Relaxed surfaces of Nd7S2Te2SeB8C8 (P1)

Miller indices refer to the conventional cell with roughly a = 5.4 Å, b = 5.4 Å, c = 29.2 Å, alpha = 87.3°, beta = 87.3°, gamma = 89.8°. A slab's termination, or an adsorbate's site, needn't be the most stable one. Unless it was free, the lattice is the bulk crystal's, which may come from another functional.

A (001) slab (16 B, 16 C, 14 Nd, 4 S, 2 Se and 4 Te atoms), relaxed in r2SCAN+rVV10 with the first 38 atoms held:
56
Lattice="5.4223 0 0 -0.017 5.4221 0 0 0 41.9572" pbc="T T F"
Nd 0 0 13.242
Nd 2.703 2.711 13.242
B 3.457 0.748 15.101
C 1.837 0.871 15.089
C 4.546 1.84 15.086
B 0.742 1.963 15.1
B 4.663 3.46 15.1
C 0.86 3.582 15.086
C 3.568 4.551 15.088
B 1.949 4.675 15.101
Nd 0 0 17.231
Nd 2.702 2.711 17.231
Se 2.711 0 18.277
Se -0.009 2.711 18.277
S 0 0 20.374
S 2.703 2.71 20.371
Nd 2.711 0 21.323
Nd -0.008 2.711 21.323
B 0.745 0.747 23.461
C 4.548 0.871 23.474
C 1.835 1.84 23.475
B 3.453 1.963 23.461
B 1.952 3.459 23.461
C 3.571 3.582 23.475
C 0.857 4.551 23.474
B 4.661 4.675 23.46
Nd 2.711 0 25.313
Nd -0.009 2.711 25.313
C 1.835 1.841 27.234
B 3.45 1.966 27.225
B 1.955 3.457 27.226
C 3.57 3.582 27.234
B 0.742 0.745 27.255
C 4.548 0.871 27.269
C 0.857 4.551 27.269
B 4.663 4.678 27.255
Nd 2.711 0 29.152
Nd -0.009 2.711 29.152
Te -0.008 2.71 7.742
Te 2.694 5.422 7.742
Nd 0 -0.001 9.279
Nd 2.703 2.71 9.279
B 3.457 0.748 11.346
B 0.743 1.962 11.346
B 4.663 3.459 11.347
B 1.949 4.674 11.346
C 1.836 0.872 11.351
C 4.545 1.839 11.353
C 0.861 3.583 11.353
C 3.569 4.55 11.351
Te 0 0 30.886
Te 2.703 2.711 30.876
Nd 1.351 1.356 33.469
Nd 4.054 4.067 33.469
S 4.062 1.356 34.273
S 1.344 4.066 34.273
